Relaxed point defects in HfMo2O8 (C2/c)

Each is one defect in a periodic cell, named by the atoms that it adds and removes. Nearby atoms may have rearranged, and its site needn't be the most stable one. Unless it was free, the lattice is the bulk crystal's, which may come from another functional.

N in place of one O atom (Hf8Mo16NO63, charge +3), loosely relaxed in r2SCAN:
88
Lattice="4.0031 -7.8811 -6.2761 -4.0031 -7.8811 6.2761 -11.4523 0 -0.0522" pbc="T T T"
O -0.788 -7.598 -5.334
O 1.524 -6.286 -4.887
Mo -5.175 -6.089 -4.851
Hf 2.956 -7.827 -4.761
Mo -0.243 -6.16 -4.675
O -1.207 -10.118 -4.42
O -7.057 -6.171 -4.311
O -4.651 -7.53 -4.209
O -4.455 -4.838 -3.76
O 1.31 -8.802 -3.628
O -1.721 -5.251 -3.571
O -7.399 -9.103 -3.546
O -5.771 -10.656 -2.815
O -0.062 -6.681 -2.775
O -3.045 -10.928 -2.643
Mo -7.7 -5.579 -2.564
O -8.312 -4.005 -2.578
O -8.871 -6.966 -2.53
O -8.493 -12.166 -2.142
O -2.804 -8.173 -2.114
O -0.491 -9.527 -1.813
O -6.132 -5.558 -1.794
Mo -7.159 -9.65 -1.653
Mo -7.925 -13.615 -1.556
Mo -1.476 -13.522 -1.591
Mo -1.481 -5.72 -1.648
O -3.254 -13.418 -1.451
Hf -4.681 -11.877 -1.495
Mo -2.245 -9.637 -1.529
Hf 0.956 -8.079 -1.536
Hf -4.69 -4.037 -1.53
O -3.225 -5.517 -1.355
O -8.89 -9.415 -1.34
O -6.433 -8.273 -1.073
O -0.842 -4.281 -1.089
O -0.973 -12.083 -0.895
O -0.773 -14.865 -0.472
O -6.463 -11.018 -0.538
O -0.703 -7.016 -0.512
O -6.539 -3.094 -0.511
O -9.509 -14.352 -0.429
O -3.749 -10.466 -0.384
O -8.32 -5.634 -0.381
O -3.751 -2.614 -0.382
N -9.148 -6.396 0.062
O -7.61 -13.244 0.325
O -1.988 -9.212 0.383
O -1.98 -1.352 0.386
O -4.948 -12.713 0.463
O -10.677 -8.749 0.456
O -5.05 -4.793 0.505
O -10.705 -0.798 0.479
O -10.639 -3.568 0.94
O -10.516 -11.523 1.019
O -4.953 -7.516 1.133
O -8.2 -10.238 1.301
O -2.535 -6.328 1.332
O -8.242 -2.331 1.314
Hf -6.675 -11.665 1.537
Mo -3.475 -10.058 1.545
Hf -1.051 -7.789 1.531
Mo -3.456 -2.197 1.532
Mo -9.936 -10.051 1.601
Hf -6.626 -3.668 1.559
Mo -9.987 -2.174 1.572
O -11.115 -6.248 1.71
Mo -4.264 -6.087 1.654
O -5.225 -10.213 1.801
O -2.905 -11.524 2.111
O -2.92 -3.676 2.108
O -8.208 -4.955 2.157
Mo -9.457 -6.254 2.299
O -8.888 -7.843 2.397
O -11.471 -9.178 2.705
O -2.75 -8.749 2.654
O -5.595 -5.057 2.803
O -9.722 -10.547 3.513
O -6.992 -10.958 3.624
O -4.003 -6.555 3.576
O -12.7 -6.978 3.66
O -10.084 -5.606 4.124
O -6.863 -8.192 4.159
O -4.52 -9.475 4.467
Mo -11.252 -9.652 4.61
Mo -6.268 -9.645 4.728
Hf -3.059 -8.03 4.733
O -12.986 -9.474 4.91
O -10.662 -8.179 5.182

N in place of one O atom (Hf8Mo16NO63, atomic moments summing to 0.7 μB), loosely relaxed in r2SCAN:
88
Lattice="4.0031 -7.8811 -6.2761 -4.0031 -7.8811 6.2761 -11.4523 0 -0.0522" pbc="T T T"
O -0.884 -7.587 -5.276
O 1.47 -6.301 -4.956
Mo -5.183 -6.135 -4.794
Hf 2.995 -7.733 -4.718
Mo -0.277 -6.14 -4.686
O -6.928 -6.307 -4.503
O -4.577 -7.589 -4.217
O -4.458 -4.833 -3.67
O -7.458 -9.17 -3.578
O 1.245 -8.77 -3.643
O -1.719 -5.224 -3.553
O -5.739 -10.53 -2.783
O -0.017 -6.602 -2.764
O -2.99 -10.933 -2.668
O -8.745 -6.976 -2.711
O -8.568 -12.125 -2.158
N -8.302 -4.195 -2.177
O -2.873 -8.181 -2.108
O -6.233 -13.428 -1.831
O -0.521 -9.466 -1.819
O -6.13 -5.609 -1.802
Mo -7.204 -9.63 -1.663
Mo -7.981 -13.581 -1.567
Mo -1.466 -13.56 -1.628
Hf -4.728 -11.97 -1.602
Hf 0.988 -8.022 -1.568
Mo -7.879 -5.792 -1.551
Mo -1.45 -5.683 -1.63
Hf -4.705 -4.078 -1.594
Mo -2.266 -9.636 -1.536
O -3.212 -13.405 -1.357
O -8.95 -9.475 -1.396
O -3.192 -5.517 -1.353
O -6.634 -8.154 -1.087
O -0.842 -4.228 -1.058
O -0.877 -12.101 -1.045
O -0.748 -14.863 -0.496
O -6.475 -10.917 -0.528
O -0.737 -6.991 -0.501
O -6.479 -3.099 -0.537
O -9.447 -14.474 -0.438
O -3.714 -10.551 -0.403
O -9.443 -6.587 -0.441
O -3.723 -2.647 -0.412
O -7.728 -13.11 0.351
O -2.002 -9.179 0.385
O -10.705 -8.784 0.444
O -7.673 -5.295 0.385
O -2.008 -1.289 0.381
O -10.716 -0.891 0.447
O -4.987 -12.709 0.467
O -4.951 -4.821 0.486
O -10.567 -11.561 0.95
O -4.864 -7.582 1.01
O -10.602 -3.652 0.991
O -8.249 -10.238 1.3
O -2.509 -6.302 1.329
O -8.253 -2.368 1.289
Hf -6.729 -11.672 1.538
Mo -3.456 -10.084 1.518
Hf -12.448 -7.74 1.515
Mo -9.176 -6.151 1.48
Hf -6.731 -3.81 1.537
Mo -3.472 -2.195 1.512
Mo -10 -10.104 1.561
Mo -4.256 -6.135 1.602
Mo -9.997 -2.199 1.569
O -5.203 -10.245 1.789
O -10.927 -6.317 1.761
O -5.218 -2.358 1.78
O -2.848 -11.527 2.133
O -8.578 -7.6 2.073
O -2.866 -3.644 2.101
O -2.766 -8.764 2.631
O -8.481 -4.83 2.61
O -11.49 -9.229 2.676
O -5.724 -5.233 2.729
O -9.749 -10.568 3.478
O -4.003 -6.581 3.527
O -6.987 -10.924 3.608
O -12.704 -7.006 3.584
O -6.873 -8.162 4.159
O -4.529 -9.457 4.457
Mo -11.256 -9.709 4.591
Mo -6.272 -9.618 4.737
Hf -3.011 -8.022 4.708
O -12.999 -9.492 4.88
O -10.642 -8.257 5.166

N in place of one O atom (Hf8Mo16NO63, charge +2, atomic moments summing to 0.7 μB), loosely relaxed in r2SCAN:
88
Lattice="4.0031 -7.8811 -6.2761 -4.0031 -7.8811 6.2761 -11.4523 0 -0.0522" pbc="T T T"
O -0.821 -7.551 -5.226
O 1.519 -6.261 -4.967
Hf 3.027 -7.713 -4.823
Mo -5.142 -6.094 -4.808
Mo -0.229 -6.085 -4.673
O -6.872 -6.345 -4.483
O -4.463 -7.528 -4.282
O -4.436 -4.788 -3.663
O -7.528 -9.2 -3.602
O 1.24 -8.7 -3.624
O -1.679 -5.173 -3.539
O -5.847 -10.637 -2.822
O -8.684 -6.866 -2.758
O -3.06 -10.928 -2.679
O 0.039 -6.541 -2.732
N -8.612 -5.539 -2.523
O -8.406 -11.947 -2.181
O -2.982 -8.172 -2.097
O -6.232 -13.453 -1.823
Mo -7.351 -9.807 -1.752
O -0.605 -9.467 -1.844
O -6.034 -5.592 -1.733
Mo -7.977 -13.493 -1.579
Mo -1.449 -13.54 -1.643
Hf -4.711 -11.997 -1.604
Mo -1.431 -5.619 -1.626
Hf -4.648 -3.978 -1.582
Mo -2.359 -9.617 -1.538
Hf 0.835 -8.067 -1.534
O -3.2 -13.397 -1.37
O -9.043 -9.518 -1.414
O -3.172 -5.461 -1.358
O -6.794 -8.172 -1.17
Mo -7.471 -6.366 -1.158
O -0.863 -12.092 -1.045
O -0.829 -4.176 -1.038
O -0.701 -14.85 -0.519
O -9.435 -14.405 -0.462
O -6.504 -10.86 -0.536
O -0.738 -6.976 -0.503
O -6.55 -3.117 -0.547
O -3.759 -10.545 -0.407
O -3.757 -2.517 -0.422
O -9.281 -6.857 -0.344
O -7.734 -13.019 0.324
O -2.06 -9.148 0.37
O -10.801 -8.815 0.448
O -1.993 -1.254 0.371
O -10.685 -0.87 0.434
O -4.991 -12.694 0.461
O -7.496 -5.519 0.494
O -4.911 -4.728 0.493
O -10.66 -3.647 0.903
O -4.896 -7.49 0.951
O -10.596 -11.546 1.064
O -8.268 -10.208 1.293
O -2.502 -6.264 1.315
O -8.291 -2.416 1.291
Mo -3.482 -10.049 1.521
Mo -10.034 -2.235 1.53
Mo -3.487 -2.109 1.514
Hf -6.733 -11.639 1.568
Mo -10.009 -10.07 1.603
Hf -1.025 -7.736 1.563
Mo -9.199 -6.262 1.571
Mo -4.24 -6.08 1.591
Hf -6.693 -3.763 1.551
O -10.946 -6.278 1.726
O -5.233 -10.178 1.767
O -5.239 -2.311 1.796
O -2.901 -11.503 2.125
O -2.858 -3.551 2.083
O -8.749 -7.701 2.305
O -2.739 -8.736 2.633
O -8.497 -4.88 2.582
O -11.431 -9.11 2.738
O -5.699 -5.176 2.731
O -9.732 -10.502 3.52
O -3.998 -6.564 3.504
O -6.972 -10.874 3.615
O -12.7 -6.903 3.574
O -6.786 -8.091 4.122
O -4.494 -9.438 4.46
Mo -11.183 -9.592 4.65
Hf -14.429 -7.99 4.641
Mo -6.239 -9.556 4.725
O -12.942 -9.495 4.86
O -10.611 -8.165 5.309

N in place of one O atom (Hf16Mo32NO127, charge -1), relaxed in r2SCAN:
176
Lattice="-11.4523 -7.8811 -0.0522 11.4523 -7.8811 0.0522 -8.0063 0 12.5522" pbc="T T T"
O -2.02 -9.178 0.376
O -7.732 -5.234 0.351
O 3.71 -5.234 0.408
O -2.016 -1.289 0.384
O 0.739 -8.782 0.501
O -4.984 -4.835 0.467
O 6.448 -4.829 0.513
O 0.742 -0.893 0.498
O 0.879 -11.56 1.003
O -4.867 -7.59 1.011
O 0.858 -3.658 1.035
O 6.556 -7.599 1.054
O -2.556 -14.174 1.296
O -8.253 -10.235 1.295
O -2.517 -6.305 1.325
O 3.2 -10.236 1.355
Hf -6.742 -11.673 1.537
Mo -3.483 -10.075 1.505
Mo -9.193 -6.134 1.488
Mo 2.251 -6.139 1.538
Mo -3.471 -2.206 1.506
Hf -1.025 -15.598 1.603
Hf 4.721 -11.674 1.596
Mo 1.446 -10.107 1.623
Hf -1.006 -7.759 1.571
Mo -4.264 -6.135 1.595
Mo 7.155 -6.144 1.64
Mo 1.449 -2.199 1.62
O 0.514 -14.177 1.822
O -5.231 -10.235 1.779
O 6.233 -10.237 1.831
O 0.504 -6.308 1.816
O -2.884 -11.527 2.091
O -8.596 -7.594 2.063
O 2.855 -7.591 2.121
O -2.873 -3.663 2.093
O -2.773 -8.772 2.629
O -8.446 -4.833 2.594
O -2.771 -0.904 2.625
O -0.055 -9.243 2.725
O -5.715 -5.227 2.725
O 2.965 -4.836 2.664
O -0.006 -1.308 2.748
O 5.704 -5.223 2.77
O -4.048 -14.479 3.501
O 1.701 -10.568 3.53
O -9.741 -10.545 3.488
O -4.005 -6.592 3.515
O -1.321 -14.892 3.586
O -7.002 -10.928 3.606
O -1.263 -7.013 3.635
O 4.484 -10.924 3.657
N -0.919 -12.047 4.161
O -6.883 -8.171 4.154
O 4.589 -8.167 4.21
O -1.127 -4.263 4.175
O -4.541 -9.465 4.46
O -10.111 -5.568 4.475
O 1.214 -5.559 4.497
O -4.514 -1.559 4.468
Mo -5.48 -13.565 4.642
Mo -11.204 -9.643 4.616
Mo -5.449 -5.675 4.648
Mo -0.471 -13.543 4.728
Mo 0.177 -9.758 4.653
Mo -6.285 -9.626 4.735
Hf -3.017 -8.035 4.708
Hf -8.733 -4.103 4.679
Hf 2.711 -4.091 4.731
Hf -2.966 -0.094 4.692
Mo 5.198 -9.62 4.792
Mo -0.535 -5.718 4.762
O -7.186 -5.525 4.929
O -1.497 -1.599 4.943
O -1.563 -9.489 4.953
O 4.226 -5.521 4.977
O -4.883 -12.106 5.217
O 0.777 -8.279 5.191
O -10.589 -8.203 5.204
O -4.848 -4.218 5.228
O -10.482 -10.952 5.747
O -4.757 -14.848 5.777
O 1.016 -10.936 5.834
O -4.75 -6.989 5.778
O -2.034 -14.411 5.877
O -7.739 -10.533 5.866
O 3.752 -10.533 5.929
O -2.005 -6.598 5.892
O -6.023 -9.168 6.657
O -11.716 -5.21 6.656
O -0.283 -5.247 6.684
O -5.997 -1.275 6.664
O -3.278 -8.767 6.783
O -8.949 -4.828 6.782
O 2.461 -4.833 6.801
O -3.249 -0.876 6.773
O -3.144 -11.526 7.317
O -8.856 -7.593 7.296
O 2.573 -7.59 7.33
O -3.135 -3.635 7.313
O -6.534 -14.172 7.604
O -12.242 -10.233 7.573
O -0.801 -10.226 7.631
O -6.511 -6.294 7.612
Mo -13.194 -6.115 7.723
Hf -5 -15.6 7.842
Hf -10.739 -11.68 7.811
Mo -7.48 -10.071 7.785
Hf -5.011 -7.737 7.844
Mo -1.752 -6.134 7.811
Mo -7.459 -2.197 7.787
Hf 0.717 -11.686 7.872
Mo -2.546 -10.073 7.903
Mo -8.261 -6.138 7.889
Mo 3.173 -6.141 7.926
Mo -2.538 -2.177 7.894
O -3.495 -14.165 8.09
O -9.226 -10.238 8.061
O 2.25 -10.234 8.126
O -3.499 -6.29 8.087
O -12.595 -7.577 8.302
O -6.881 -11.526 8.368
O -1.157 -7.587 8.403
O -6.853 -3.647 8.382
O -6.757 -8.776 8.917
O -12.487 -4.822 8.896
O -1.034 -4.829 8.933
O -6.752 -0.881 8.915
O -4.013 -9.174 9.032
O -9.723 -5.239 9.019
O -4.001 -1.284 9.025
O 1.713 -5.237 9.051
O -8.026 -14.477 9.796
O -13.739 -10.527 9.768
O -2.293 -10.529 9.824
O -8.007 -6.597 9.813
O -5.269 -14.87 9.916
O -10.995 -10.936 9.882
O 0.464 -10.93 9.948
O -5.265 -6.997 9.918
O -10.875 -8.178 10.422
O -5.144 -12.111 10.455
O 0.585 -8.17 10.482
O -5.148 -4.238 10.459
O -8.531 -9.474 10.738
O -14.254 -5.529 10.715
O -8.523 -1.588 10.746
O -2.804 -5.532 10.761
Mo -9.484 -13.574 10.923
Mo -15.203 -9.625 10.89
Mo -3.753 -9.631 10.95
Mo -9.473 -5.692 10.932
Hf -12.734 -4.092 10.946
Mo -4.547 -13.568 11.041
Mo -10.279 -9.633 11.009
Hf -7.014 -8.036 10.99
Mo -4.55 -5.693 11.042
Hf -1.292 -4.087 11.003
Hf -7.014 -0.146 10.982
Mo 1.181 -9.626 11.072
O -5.501 -9.476 11.225
O -11.221 -5.536 11.203
O 0.219 -5.529 11.242
O -5.497 -1.589 11.219
O -8.891 -12.113 11.501
O -14.608 -8.17 11.48
O -3.161 -8.172 11.532
O -8.879 -4.235 11.519
O -14.491 -10.93 12.018
O -8.76 -14.862 12.053
O -3.031 -10.931 12.075
O -11.743 -10.533 12.132
O -8.757 -7.001 12.057
O -6.009 -14.472 12.168
O -0.283 -10.535 12.188
O -6.01 -6.598 12.17

N in place of one O atom (Hf16Mo32NO127, charge +1), relaxed in r2SCAN:
176
Lattice="-11.4523 -7.8811 -0.0522 11.4523 -7.8811 0.0522 -8.0063 0 12.5522" pbc="T T T"
O -1.993 -9.187 0.397
O -7.735 -5.248 0.356
O 3.731 -5.245 0.417
O -2.018 -1.32 0.363
O 0.747 -8.791 0.496
O -4.987 -4.85 0.466
O 6.474 -4.844 0.536
O 0.725 -0.914 0.496
O -4.852 -7.603 1.029
O 0.859 -3.677 1.001
O 0.866 -11.549 1.083
O 6.565 -7.593 1.076
O -2.527 -14.201 1.305
O -8.267 -10.248 1.313
O 3.213 -10.247 1.344
O -2.511 -6.3 1.324
Hf -1.022 -15.646 1.479
Mo -3.46 -10.082 1.528
Mo 2.278 -6.156 1.539
Mo -9.189 -6.144 1.496
Mo -3.477 -2.212 1.505
Hf -6.727 -11.682 1.551
Hf 4.727 -11.694 1.582
Mo 1.47 -10.081 1.631
Hf -0.994 -7.735 1.565
Mo -4.258 -6.142 1.601
Mo 1.44 -2.229 1.606
Mo 7.182 -6.147 1.658
O -5.208 -10.246 1.799
O 6.231 -10.245 1.832
O 0.531 -6.303 1.815
O 0.521 -14.251 1.852
O -2.861 -11.53 2.132
O -8.565 -7.59 2.071
O 2.867 -7.613 2.126
O -2.879 -3.664 2.099
O -2.731 -8.77 2.645
O -8.458 -4.829 2.609
O -2.77 -0.905 2.635
O -5.704 -5.223 2.734
O 2.992 -4.847 2.673
O -0.068 -1.332 2.74
O 0.029 -9.149 2.766
O 5.742 -5.227 2.796
O -4.021 -14.503 3.535
O -3.991 -6.599 3.524
O 1.641 -2.711 3.533
O -1.373 -14.876 3.592
O -7.003 -10.93 3.614
O 1.745 -10.502 3.561
O -1.239 -6.969 3.641
O 4.47 -10.915 3.671
N -1.254 -13.457 3.817
O -6.858 -8.162 4.156
O 4.586 -8.141 4.202
O -1.018 -4.174 4.151
O -4.518 -9.466 4.461
O -10.038 -5.555 4.542
O 1.235 -5.556 4.516
O -4.551 -1.626 4.464
Mo -11.312 -9.741 4.561
Mo -5.455 -13.565 4.654
Mo -6.264 -9.619 4.737
Mo 0.282 -9.606 4.684
Hf -2.989 -8.034 4.707
Mo -5.434 -5.681 4.656
Hf 2.751 -4.099 4.729
Hf -8.67 -4.041 4.681
Mo 5.151 -9.603 4.8
Mo -0.514 -5.671 4.762
Hf -3.109 -0.193 4.755
O -1.479 -9.535 4.909
O -7.175 -5.497 4.94
O -1.574 -1.693 4.918
Mo -11.581 -6.274 4.986
O 4.251 -5.527 4.99
O -10.813 -8.13 5.117
O -4.852 -12.111 5.223
O -4.823 -4.233 5.24
O 0.832 -8.154 5.323
O -10.508 -10.873 5.745
O -4.721 -14.875 5.791
O 0.928 -10.973 5.778
O -4.732 -6.995 5.782
O -7.745 -10.519 5.857
O 3.695 -10.475 5.925
O -1.984 -6.577 5.881
O -13.296 -6.95 5.99
O -6.011 -9.182 6.655
O -11.636 -5.391 6.685
O -0.289 -5.188 6.673
O -6.044 -1.263 6.664
O -3.244 -8.774 6.762
O -8.935 -4.77 6.789
O 2.456 -4.809 6.797
O -3.348 -0.978 6.798
O -8.893 -7.534 7.24
O -3.197 -11.531 7.299
O 2.593 -7.57 7.346
O -3.141 -3.707 7.367
O -6.517 -14.17 7.602
O -0.816 -10.29 7.61
O -12.278 -10.229 7.58
O -6.511 -6.296 7.61
Hf -10.749 -11.661 7.849
Mo -7.484 -10.07 7.783
Hf -5 -7.741 7.842
Mo -13.192 -6.263 7.831
Mo -1.737 -6.132 7.806
Mo -7.496 -2.172 7.802
Hf -5.021 -15.634 7.871
Hf 0.721 -11.69 7.875
Mo -2.563 -10.1 7.889
Mo -8.255 -6.114 7.881
Mo 3.19 -6.113 7.927
Mo -2.573 -2.234 7.939
O -9.237 -10.214 8.048
O -3.495 -14.189 8.077
O 2.208 -10.22 8.118
O -3.476 -6.319 8.099
O -6.898 -11.529 8.37
O -1.114 -7.584 8.364
O -6.883 -3.622 8.377
O -12.709 -7.679 8.592
O -6.765 -8.771 8.903
O -12.486 -4.874 8.863
O -1.015 -4.834 8.946
O -6.764 -0.881 8.927
O -4.008 -9.185 9.018
O -9.729 -5.238 9.011
O 1.725 -5.216 9.058
O -4.022 -1.308 9.063
O -8.014 -14.465 9.792
O -13.756 -10.55 9.798
O -2.302 -10.566 9.809
O -8.015 -6.602 9.797
O -5.273 -14.885 9.922
O 0.444 -10.955 9.92
O -10.998 -10.93 9.897
O -5.258 -7.002 9.913
O -5.152 -12.128 10.462
O -10.845 -8.176 10.46
O 0.568 -8.196 10.474
O -5.135 -4.248 10.468
O -8.515 -9.484 10.744
O -14.259 -5.548 10.705
O -8.536 -1.594 10.733
O -2.788 -5.538 10.774
Mo -9.473 -13.563 10.916
Mo -3.749 -9.65 10.941
Mo -15.215 -9.639 10.927
Mo -9.477 -5.702 10.928
Hf -12.745 -4.11 10.947
Mo -4.552 -13.58 11.048
Mo 1.167 -9.654 11.045
Mo -10.258 -9.638 11.033
Hf -7.003 -8.036 10.983
Mo -4.535 -5.705 11.044
Hf -1.283 -4.094 11.021
Hf -7.014 -0.15 10.981
O -5.495 -9.482 11.215
O -11.225 -5.545 11.192
O 0.236 -5.538 11.248
O -5.511 -1.6 11.246
O -8.878 -12.114 11.515
O -14.624 -8.182 11.51
O -3.145 -8.196 11.519
O -8.891 -4.241 11.508
O -8.754 -14.886 12.039
O -3.031 -10.952 12.072
O -14.483 -10.939 12.053
O -8.741 -6.999 12.057
O -6.018 -14.482 12.18
O -0.287 -10.552 12.183
O -11.719 -10.55 12.162
O -5.987 -6.613 12.175
